Relaxed surfaces of MnSn2Te4 (R-3m)

Miller indices refer to the conventional cell with roughly a = 4.2 Å, c = 41.5 Å. A slab's termination, or an adsorbate's site, needn't be the most stable one. Unless it was free, the lattice is the bulk crystal's, which may come from another functional.

A (0001) slab (4 Mn, 8 Sn and 16 Te atoms), relaxed in r2SCAN+rVV10:
28
Lattice="7.1985 0 0 0 8.3582 0 0 0 24.9907" pbc="T T F"
Te 0.012 0.007 7.149
Te 3.611 2.082 7.149
Te 0.012 4.187 7.149
Te 3.611 6.261 7.149
Sn 6.012 2.099 8.798
Sn 2.413 4.169 8.798
Sn 6.012 6.278 8.798
Sn 2.413 8.349 8.798
Te 4.813 0.002 10.971
Te 1.214 2.087 10.971
Te 4.813 4.181 10.971
Te 1.214 6.266 10.971
Mn 3.599 2.094 12.495
Mn 0 4.175 12.495
Mn 3.599 6.273 12.495
Mn 0 8.354 12.495
Te 2.385 0.002 14.019
Te 5.985 2.087 14.019
Te 2.385 4.181 14.019
Te 5.985 6.266 14.019
Sn 1.186 2.099 16.193
Sn 4.786 4.169 16.193
Sn 1.186 6.278 16.193
Sn 4.786 8.349 16.193
Te 7.187 0.007 17.842
Te 3.588 2.082 17.842
Te 7.187 4.187 17.842
Te 3.588 6.261 17.842
